Relaxed structures from a DFT study of Co(EtCp)2 adsorbed on Si-terminated CoSi2(111)

They can include metastable forms and reference structures, such as a clean host or a free molecule. Learned potentials proposed many of the starting structures, and made any amorphous part.

A slab (C14Co49H18Si96), relaxed in rev-vdW-DF2 with the first 72 atoms held:
177
Lattice="13.1029 0 0 -6.5515 11.3475 0 0 0 30" pbc="T T F"
Si 4.368 0 6
Si 10.919 0 6
Si 1.092 1.891 6
Si 7.643 1.891 6
Si -2.184 3.783 6
Si 4.368 3.783 6
Si 1.092 5.674 6
Si 7.643 5.674 6
Si -2.184 7.565 6
Si 4.368 7.565 6
Si -5.46 9.456 6
Si 1.092 9.456 6
Co 2.184 0 6.772
Co 8.735 0 6.772
Co -1.092 1.891 6.772
Co 5.46 1.891 6.772
Co 2.184 3.783 6.772
Co 8.735 3.783 6.772
Co -1.092 5.674 6.772
Co 5.459 5.674 6.772
Co -4.368 7.565 6.772
Co 2.184 7.565 6.772
Co -1.092 9.456 6.772
Co 5.459 9.456 6.772
Si 0 0 7.544
Si 6.551 0 7.544
Si 3.276 1.891 7.544
Si 9.827 1.891 7.544
Si 0 3.783 7.544
Si 6.551 3.783 7.544
Si -3.276 5.674 7.544
Si 3.276 5.674 7.544
Si 0 7.565 7.544
Si 6.551 7.565 7.544
Si -3.276 9.456 7.544
Si 3.276 9.456 7.544
Si 2.184 0 9.088
Si 8.735 0 9.088
Si -1.092 1.891 9.088
Si 5.46 1.891 9.088
Si 2.184 3.783 9.088
Si 8.735 3.783 9.088
Si -1.092 5.674 9.088
Si 5.459 5.674 9.088
Si -4.368 7.565 9.088
Si 2.184 7.565 9.088
Si -1.092 9.456 9.088
Si 5.459 9.456 9.088
Co 0 0 9.861
Co 6.551 0 9.861
Co 3.276 1.891 9.861
Co 9.827 1.891 9.861
Co 0 3.783 9.861
Co 6.551 3.783 9.861
Co -3.276 5.674 9.861
Co 3.276 5.674 9.861
Co 0 7.565 9.861
Co 6.551 7.565 9.861
Co -3.276 9.456 9.861
Co 3.276 9.456 9.861
Si 4.368 0 10.633
Si 10.919 0 10.633
Si 1.092 1.891 10.633
Si 7.643 1.891 10.633
Si -2.184 3.783 10.633
Si 4.368 3.783 10.633
Si 1.092 5.674 10.633
Si 7.643 5.674 10.633
Si -2.184 7.565 10.633
Si 4.368 7.565 10.633
Si -5.46 9.456 10.633
Si 1.092 9.456 10.633
Si 3.275 1.887 12.185
Si 9.826 1.888 12.184
Si 0.002 3.779 12.184
Si 6.547 3.782 12.185
Si 3.273 5.672 12.186
Si 9.824 5.672 12.184
Si -0.005 7.558 12.185
Si 6.546 7.566 12.184
Si -3.28 9.451 12.186
Si 3.272 9.452 12.184
Si -0.005 11.34 12.184
Si 6.552 11.344 12.185
Co 1.094 1.888 12.939
Co 7.637 1.887 12.932
Co -2.182 3.782 12.936
Co 4.364 3.78 12.941
Co 1.089 5.67 12.943
Co 7.638 5.678 12.935
Co -2.188 7.56 12.943
Co 4.364 7.565 12.943
Co 1.086 9.447 12.937
Co 7.64 9.453 12.944
Co -2.187 11.342 12.941
Co 4.368 11.342 12.937
Si 5.453 1.888 13.723
Si 12.011 1.888 13.715
Si 2.182 3.78 13.728
Si 8.732 3.781 13.702
Si -1.092 5.674 13.729
Si 5.455 5.673 13.725
Si 2.181 7.561 13.728
Si 8.733 7.564 13.73
Si -1.096 9.451 13.726
Si 5.458 9.452 13.731
Si -4.369 11.343 13.727
Si 2.181 11.342 13.706
Si 7.631 1.888 15.242
Si -2.178 3.793 15.247
Si 7.639 5.683 15.248
Si 4.372 11.338 15.248
Si 1.097 1.89 15.254
Si 4.363 3.783 15.256
Si 1.091 5.672 15.26
Si -2.187 7.562 15.26
Si 4.365 7.567 15.26
Si 1.087 9.449 15.251
Si 7.642 9.455 15.262
Si -2.186 11.344 15.257
Co -1.088 1.89 16.014
Co 5.455 1.887 16.031
Co 2.183 3.781 16.035
Co 8.729 3.787 15.992
Co -1.093 5.672 16.039
Co 5.455 5.676 16.029
Co 2.18 7.561 16.033
Co 8.732 7.563 16.038
Co -1.096 9.45 16.031
Co 5.457 9.456 16.042
Co -4.368 11.344 16.032
Co 2.177 11.341 15.999
Si 9.826 1.897 16.612
Si 0.001 0.002 16.71
Si 3.272 1.888 16.716
Si -0.001 3.778 16.712
Si 6.549 3.783 16.671
Si 3.274 5.671 16.716
Si 9.821 5.665 16.709
Si -0.001 7.565 16.717
Si 6.548 7.56 16.72
Si -3.278 9.454 16.716
Si 3.267 9.455 16.707
Si -0.003 11.34 16.701
H 9.878 0.495 19.033
H 7.503 1.782 19.112
H 7.655 5.196 19.237
C 9.726 1.535 19.318
C 8.459 2.202 19.423
H 5.865 3.457 19.575
H 1.283 10.638 19.698
C 10.718 2.408 19.873
H 11.778 2.183 19.964
C 8.669 3.51 19.974
H 1.396 8.916 20.077
C 7.644 4.583 20.161
C 10.071 3.622 20.256
C 6.222 4.082 20.409
H 5.528 4.931 20.491
C 1.305 9.915 20.527
H -2.548 4.492 20.695
H 7.97 5.256 20.972
H 0.335 9.96 21.043
H 3.429 10.048 20.954
Co 9.284 2.022 21.274
H 6.158 3.49 21.334
C 2.469 10.178 21.483
H 6.869 0.846 22.034
C 9.013 0.175 22.151
H 2.466 9.411 22.28
C 7.884 1.036 22.374
H 11.179 0.484 22.655
C 10.155 0.85 22.7
C 8.324 2.207 23.076
C 9.732 2.092 23.275
H 7.701 3.049 23.366
H 10.376 2.831 23.744

A slab (C14Co49H18Si96), relaxed in rev-vdW-DF2 with the first 72 atoms held:
177
Lattice="13.1029 0 0 -6.5515 11.3475 0 0 0 30" pbc="T T F"
Si 4.368 0 6
Si 10.919 0 6
Si 1.092 1.891 6
Si 7.643 1.891 6
Si -2.184 3.783 6
Si 4.368 3.783 6
Si 1.092 5.674 6
Si 7.643 5.674 6
Si -2.184 7.565 6
Si 4.368 7.565 6
Si -5.46 9.456 6
Si 1.092 9.456 6
Co 2.184 0 6.772
Co 8.735 0 6.772
Co -1.092 1.891 6.772
Co 5.46 1.891 6.772
Co 2.184 3.783 6.772
Co 8.735 3.783 6.772
Co -1.092 5.674 6.772
Co 5.459 5.674 6.772
Co -4.368 7.565 6.772
Co 2.184 7.565 6.772
Co -1.092 9.456 6.772
Co 5.459 9.456 6.772
Si 0 0 7.544
Si 6.551 0 7.544
Si 3.276 1.891 7.544
Si 9.827 1.891 7.544
Si 0 3.783 7.544
Si 6.551 3.783 7.544
Si -3.276 5.674 7.544
Si 3.276 5.674 7.544
Si 0 7.565 7.544
Si 6.551 7.565 7.544
Si -3.276 9.456 7.544
Si 3.276 9.456 7.544
Si 2.184 0 9.088
Si 8.735 0 9.088
Si -1.092 1.891 9.088
Si 5.46 1.891 9.088
Si 2.184 3.783 9.088
Si 8.735 3.783 9.088
Si -1.092 5.674 9.088
Si 5.459 5.674 9.088
Si -4.368 7.565 9.088
Si 2.184 7.565 9.088
Si -1.092 9.456 9.088
Si 5.459 9.456 9.088
Co 0 0 9.861
Co 6.551 0 9.861
Co 3.276 1.891 9.861
Co 9.827 1.891 9.861
Co 0 3.783 9.861
Co 6.551 3.783 9.861
Co -3.276 5.674 9.861
Co 3.276 5.674 9.861
Co 0 7.565 9.861
Co 6.551 7.565 9.861
Co -3.276 9.456 9.861
Co 3.276 9.456 9.861
Si 4.368 0 10.633
Si 10.919 0 10.633
Si 1.092 1.891 10.633
Si 7.643 1.891 10.633
Si -2.184 3.783 10.633
Si 4.368 3.783 10.633
Si 1.092 5.674 10.633
Si 7.643 5.674 10.633
Si -2.184 7.565 10.633
Si 4.368 7.565 10.633
Si -5.46 9.456 10.633
Si 1.092 9.456 10.633
Si 3.274 1.889 12.185
Si 9.826 1.889 12.185
Si -0.004 3.782 12.184
Si 6.55 3.779 12.186
Si 3.273 5.67 12.186
Si 9.824 5.671 12.185
Si -0.002 7.562 12.186
Si 6.548 7.559 12.184
Si -3.278 9.453 12.185
Si 3.275 9.452 12.185
Si 0.001 11.344 12.185
Si 6.547 11.344 12.185
Co 1.088 1.891 12.935
Co 7.644 1.888 12.94
Co 4.366 3.78 12.94
Co 10.916 3.782 12.94
Co 1.089 5.672 12.941
Co 7.641 5.67 12.941
Co -2.186 7.562 12.94
Co 4.365 7.56 12.94
Co 1.093 9.453 12.94
Co 7.639 9.451 12.935
Co -2.182 11.345 12.935
Co 4.364 11.345 12.939
Si 5.46 1.889 13.723
Si 12.007 1.891 13.723
Si 2.182 3.782 13.724
Si 8.733 3.78 13.727
Si -1.094 5.672 13.727
Si 5.458 5.671 13.728
Si 2.182 7.562 13.728
Si 8.733 7.561 13.725
Si -1.091 9.453 13.723
Si 5.455 9.452 13.723
Si -4.369 11.345 13.711
Si 2.181 11.345 13.729
Si 4.373 0 15.247
Si 1.088 1.897 15.245
Si 7.64 9.451 15.246
Si 10.913 0 15.252
Si 7.648 1.891 15.257
Si -2.186 3.787 15.256
Si 4.368 3.783 15.255
Si 1.09 5.673 15.257
Si 7.642 5.675 15.258
Si -2.184 7.565 15.255
Si 4.366 7.562 15.256
Si 1.096 9.457 15.257
Co -1.096 1.896 16.028
Co 5.465 1.889 16.027
Co 2.18 3.779 16.03
Co 8.734 3.783 16.032
Co -1.095 5.676 16.033
Co 5.456 5.669 16.034
Co 2.183 7.562 16.032
Co 8.732 7.566 16.031
Co 5.456 9.45 16.028
Co -1.087 9.456 16.027
Co -4.371 11.346 16.008
Co 2.185 11.346 16.036
Si 13.089 -0.001 16.657
Si 3.284 1.884 16.673
Si 9.825 1.892 16.715
Si -0.005 3.788 16.713
Si 6.551 3.78 16.714
Si 3.272 5.671 16.712
Si 9.824 5.673 16.713
Si 0 7.564 16.714
Si 6.547 7.558 16.715
Si -3.268 9.46 16.675
Si 3.274 9.453 16.716
Si 0 11.346 16.716
H 1.21 1.625 18.627
H -5.33 9.76 18.635
H 3.42 3.703 19.422
H -3.119 7.69 19.452
H 3.785 1.222 19.552
H -2.764 10.176 19.57
C 1.032 1.671 19.701
C -5.514 9.72 19.709
H 11.901 1.606 19.818
H 5.354 9.787 19.814
H 5.026 3.313 20.071
H -1.515 8.096 20.096
C -0.245 1.653 20.336
C 3.948 3.253 20.276
C -2.593 8.15 20.302
C 6.308 9.742 20.337
C 3.524 1.786 20.463
C -3.026 9.614 20.482
C 2.054 1.686 20.708
C -4.498 9.71 20.721
Co 0.844 0.024 20.916
H 3.725 3.85 21.174
H -2.809 7.556 21.203
H 4.078 1.333 21.301
H -2.477 10.073 21.321
C -0.029 1.655 21.753
C 6.517 9.746 21.755
C 1.385 1.674 21.98
C -5.174 9.727 21.99
H -0.801 1.614 22.517
H 5.741 9.791 22.515
H 1.877 1.65 22.95
H -4.686 9.755 22.962

A slab (C14Co49H18Si96), relaxed in rev-vdW-DF2 with the first 72 atoms held:
177
Lattice="13.1029 0 0 -6.5515 11.3475 0 0 0 30" pbc="T T F"
Si 4.368 0 6
Si 10.919 0 6
Si 1.092 1.891 6
Si 7.643 1.891 6
Si -2.184 3.783 6
Si 4.368 3.783 6
Si 1.092 5.674 6
Si 7.643 5.674 6
Si -2.184 7.565 6
Si 4.368 7.565 6
Si -5.46 9.456 6
Si 1.092 9.456 6
Co 2.184 0 6.772
Co 8.735 0 6.772
Co -1.092 1.891 6.772
Co 5.46 1.891 6.772
Co 2.184 3.783 6.772
Co 8.735 3.783 6.772
Co -1.092 5.674 6.772
Co 5.459 5.674 6.772
Co -4.368 7.565 6.772
Co 2.184 7.565 6.772
Co -1.092 9.456 6.772
Co 5.459 9.456 6.772
Si 0 0 7.544
Si 6.551 0 7.544
Si 3.276 1.891 7.544
Si 9.827 1.891 7.544
Si 0 3.783 7.544
Si 6.551 3.783 7.544
Si -3.276 5.674 7.544
Si 3.276 5.674 7.544
Si 0 7.565 7.544
Si 6.551 7.565 7.544
Si -3.276 9.456 7.544
Si 3.276 9.456 7.544
Si 2.184 0 9.088
Si 8.735 0 9.088
Si -1.092 1.891 9.088
Si 5.46 1.891 9.088
Si 2.184 3.783 9.088
Si 8.735 3.783 9.088
Si -1.092 5.674 9.088
Si 5.459 5.674 9.088
Si -4.368 7.565 9.088
Si 2.184 7.565 9.088
Si -1.092 9.456 9.088
Si 5.459 9.456 9.088
Co 0 0 9.861
Co 6.551 0 9.861
Co 3.276 1.891 9.861
Co 9.827 1.891 9.861
Co 0 3.783 9.861
Co 6.551 3.783 9.861
Co -3.276 5.674 9.861
Co 3.276 5.674 9.861
Co 0 7.565 9.861
Co 6.551 7.565 9.861
Co -3.276 9.456 9.861
Co 3.276 9.456 9.861
Si 4.368 0 10.633
Si 10.919 0 10.633
Si 1.092 1.891 10.633
Si 7.643 1.891 10.633
Si -2.184 3.783 10.633
Si 4.368 3.783 10.633
Si 1.092 5.674 10.633
Si 7.643 5.674 10.633
Si -2.184 7.565 10.633
Si 4.368 7.565 10.633
Si -5.46 9.456 10.633
Si 1.092 9.456 10.633
Si 13.099 -0.001 12.184
Si 3.272 1.887 12.185
Si 9.824 1.889 12.185
Si -0.002 3.779 12.186
Si 6.547 3.776 12.184
Si 3.274 5.669 12.185
Si 9.825 5.669 12.185
Si 0.001 7.561 12.185
Si 6.547 7.561 12.185
Si -3.278 9.453 12.185
Si 3.274 9.454 12.185
Si -0.002 11.343 12.186
Co 10.915 -0.001 12.939
Co 1.089 1.889 12.941
Co 7.64 1.887 12.941
Co 4.364 3.776 12.939
Co 10.917 3.779 12.94
Co 1.092 5.67 12.941
Co 7.639 5.668 12.935
Co -2.182 7.561 12.935
Co 4.363 7.562 12.939
Co 1.092 9.453 12.94
Co 7.639 9.456 12.935
Co -2.186 11.344 12.939
Si 5.457 1.888 13.728
Si 12.009 1.889 13.727
Si 2.182 3.779 13.728
Si 8.733 3.778 13.725
Si -1.091 5.67 13.724
Si 5.455 5.669 13.721
Si 2.181 7.562 13.728
Si 8.734 7.562 13.711
Si -1.091 9.454 13.722
Si 5.455 9.455 13.723
Si -4.37 11.346 13.725
Si 2.182 11.345 13.727
Si 7.64 5.668 15.245
Si -2.179 7.563 15.247
Si 7.639 9.461 15.245
Si 4.367 0 15.254
Si 10.917 0.003 15.255
Si 1.09 1.89 15.258
Si 7.641 1.891 15.257
Si -2.184 3.782 15.256
Si 4.365 3.778 15.255
Si 1.095 5.673 15.258
Si 4.36 7.565 15.251
Si 1.096 9.455 15.257
Co 8.733 -0.001 16.031
Co 5.455 1.885 16.033
Co 12.007 1.893 16.033
Co 2.182 3.778 16.032
Co 8.731 3.783 16.03
Co -1.087 5.672 16.029
Co 5.455 5.666 16.024
Co 2.184 7.563 16.036
Co 8.732 7.562 16.008
Co -1.087 9.453 16.025
Co 5.455 9.46 16.028
Co -4.372 11.343 16.03
Si 13.098 0.004 16.714
Si 3.272 1.887 16.715
Si 9.823 1.889 16.71
Si 0 3.78 16.715
Si 6.546 3.774 16.712
Si -3.268 5.677 16.68
Si 3.274 5.669 16.714
Si -0.001 7.563 16.716
Si 6.537 7.564 16.653
Si -3.268 9.449 16.672
Si 3.273 9.456 16.716
Si -0.001 11.343 16.713
H 7.735 5.93 18.605
H 7.776 9.143 18.636
H 9.788 3.737 19.45
H -2.773 8.579 19.506
H -2.985 11.086 19.468
C 7.503 5.88 19.669
H 5.273 6.067 19.681
H -2.829 6.194 19.654
C 7.615 9.177 19.713
H 5.383 9.233 19.86
H -1.395 10.569 20.064
H -1.717 4.034 20.167
C 6.199 5.962 20.244
C 10.305 4.143 20.333
C -2.47 10.571 20.293
C -2.984 9.13 20.439
C 6.347 9.217 20.366
C -3.158 5.624 20.538
C 8.473 5.796 20.722
C -4.454 9.113 20.705
Co 7.35 7.519 20.898
H 10.02 3.538 21.207
H -2.633 11.15 21.215
H -2.448 8.615 21.253
H -2.619 6.03 21.411
C 6.348 5.93 21.668
C 6.581 9.178 21.778
C 7.745 5.829 21.961
C -5.106 9.114 21.986
H 5.543 6.005 22.396
H 5.819 9.165 22.553
H -4.603 9.044 22.948
H 8.191 5.812 22.954

A slab (C14Co49H18Si96), relaxed in rev-vdW-DF2 with the first 72 atoms held:
177
Lattice="13.1029 0 0 -6.5515 11.3475 0 0 0 30" pbc="T T F"
Si 4.368 0 6
Si 10.919 0 6
Si 1.092 1.891 6
Si 7.643 1.891 6
Si -2.184 3.783 6
Si 4.368 3.783 6
Si 1.092 5.674 6
Si 7.643 5.674 6
Si -2.184 7.565 6
Si 4.368 7.565 6
Si -5.46 9.456 6
Si 1.092 9.456 6
Co 2.184 0 6.772
Co 8.735 0 6.772
Co -1.092 1.891 6.772
Co 5.46 1.891 6.772
Co 2.184 3.783 6.772
Co 8.735 3.783 6.772
Co -1.092 5.674 6.772
Co 5.459 5.674 6.772
Co -4.368 7.565 6.772
Co 2.184 7.565 6.772
Co -1.092 9.456 6.772
Co 5.459 9.456 6.772
Si 0 0 7.544
Si 6.551 0 7.544
Si 3.276 1.891 7.544
Si 9.827 1.891 7.544
Si 0 3.783 7.544
Si 6.551 3.783 7.544
Si -3.276 5.674 7.544
Si 3.276 5.674 7.544
Si 0 7.565 7.544
Si 6.551 7.565 7.544
Si -3.276 9.456 7.544
Si 3.276 9.456 7.544
Si 2.184 0 9.088
Si 8.735 0 9.088
Si -1.092 1.891 9.088
Si 5.46 1.891 9.088
Si 2.184 3.783 9.088
Si 8.735 3.783 9.088
Si -1.092 5.674 9.088
Si 5.459 5.674 9.088
Si -4.368 7.565 9.088
Si 2.184 7.565 9.088
Si -1.092 9.456 9.088
Si 5.459 9.456 9.088
Co 0 0 9.861
Co 6.551 0 9.861
Co 3.276 1.891 9.861
Co 9.827 1.891 9.861
Co 0 3.783 9.861
Co 6.551 3.783 9.861
Co -3.276 5.674 9.861
Co 3.276 5.674 9.861
Co 0 7.565 9.861
Co 6.551 7.565 9.861
Co -3.276 9.456 9.861
Co 3.276 9.456 9.861
Si 4.368 0 10.633
Si 10.919 0 10.633
Si 1.092 1.891 10.633
Si 7.643 1.891 10.633
Si -2.184 3.783 10.633
Si 4.368 3.783 10.633
Si 1.092 5.674 10.633
Si 7.643 5.674 10.633
Si -2.184 7.565 10.633
Si 4.368 7.565 10.633
Si -5.46 9.456 10.633
Si 1.092 9.456 10.633
Si 3.273 1.89 12.184
Si 9.825 1.887 12.186
Si -0.004 3.78 12.185
Si 6.549 3.777 12.186
Si 3.275 5.669 12.186
Si 9.824 5.669 12.184
Si -0.001 7.561 12.185
Si 6.55 7.559 12.184
Si -3.279 9.453 12.185
Si 3.277 9.452 12.185
Si 0 11.344 12.184
Si 6.549 11.344 12.185
Co 4.366 -0.001 12.936
Co 1.088 1.891 12.938
Co 7.642 1.887 12.941
Co 4.366 3.779 12.942
Co 10.916 3.779 12.94
Co 1.091 5.67 12.939
Co 7.641 5.668 12.94
Co -2.187 7.56 12.937
Co 4.369 7.56 12.94
Co 1.094 9.453 12.937
Co 7.64 9.451 12.938
Co 4.366 11.344 12.94
Si 5.459 1.889 13.728
Si 12.008 1.889 13.725
Si 2.182 3.78 13.727
Si 8.733 3.778 13.727
Si -1.094 5.67 13.724
Si 5.458 5.669 13.729
Si 2.185 7.562 13.722
Si 8.732 7.56 13.724
Si -1.092 9.454 13.716
Si 5.457 9.453 13.727
Si -4.371 11.346 13.716
Si 2.184 11.345 13.726
Si 4.369 0.004 15.248
Si -2.187 7.561 15.247
Si 1.097 9.458 15.25
Si 7.639 9.453 15.25
Si 1.091 1.896 15.253
Si 7.643 1.888 15.258
Si -2.185 3.784 15.256
Si 4.367 3.78 15.259
Si 1.093 5.672 15.254
Si 7.642 5.67 15.256
Si 4.373 7.563 15.256
Si 4.369 11.346 15.256
Co 2.181 0.003 16.015
Co 5.457 1.885 16.035
Co 12.009 1.892 16.029
Co 2.181 3.784 16.033
Co 8.733 3.777 16.032
Co -1.095 5.675 16.029
Co 5.46 5.668 16.033
Co 2.191 7.563 16.025
Co 8.733 7.558 16.031
Co -1.093 9.456 16.015
Co 5.461 9.452 16.034
Co 2.188 11.344 16.033
Si 13.097 0 16.695
Si 3.271 1.893 16.709
Si 9.827 1.889 16.713
Si -0.004 3.78 16.71
Si 6.55 3.778 16.715
Si 3.276 5.672 16.713
Si 9.824 5.665 16.714
Si 0.011 7.567 16.67
Si 6.55 7.56 16.718
Si -3.287 9.456 16.659
Si 3.277 9.452 16.716
Si 0.008 11.34 16.703
H -2.007 7.847 18.628
H -2.164 11.052 18.742
H -4.816 10.804 19.154
H 0.19 5.654 19.369
H 0.577 8.133 19.553
C -2.182 7.756 19.7
H -4.41 7.913 19.831
C -2.172 11.049 19.832
H 1.655 1.001 19.962
H 1.804 6.022 20.011
C 0.728 6.083 20.227
C -4.744 11.269 20.152
C -3.455 7.806 20.344
H 0.002 10.821 20.323
C 0.313 7.546 20.45
H 6.276 10.901 20.602
C -1.157 7.658 20.701
C -1.024 10.92 20.67
C -3.347 11.102 20.656
Co -2.287 9.354 20.985
H 0.511 5.467 21.114
C -5.845 10.746 21.07
H 0.87 7.975 21.299
H 7.372 9.667 21.259
C -3.234 7.731 21.757
C -1.822 7.638 21.975
C -1.476 10.891 22.029
C -2.904 10.997 22.02
H -5.852 11.263 22.042
H -3.999 7.773 22.528
H -1.326 7.6 22.943
H -0.85 10.77 22.91
H -3.548 10.967 22.895
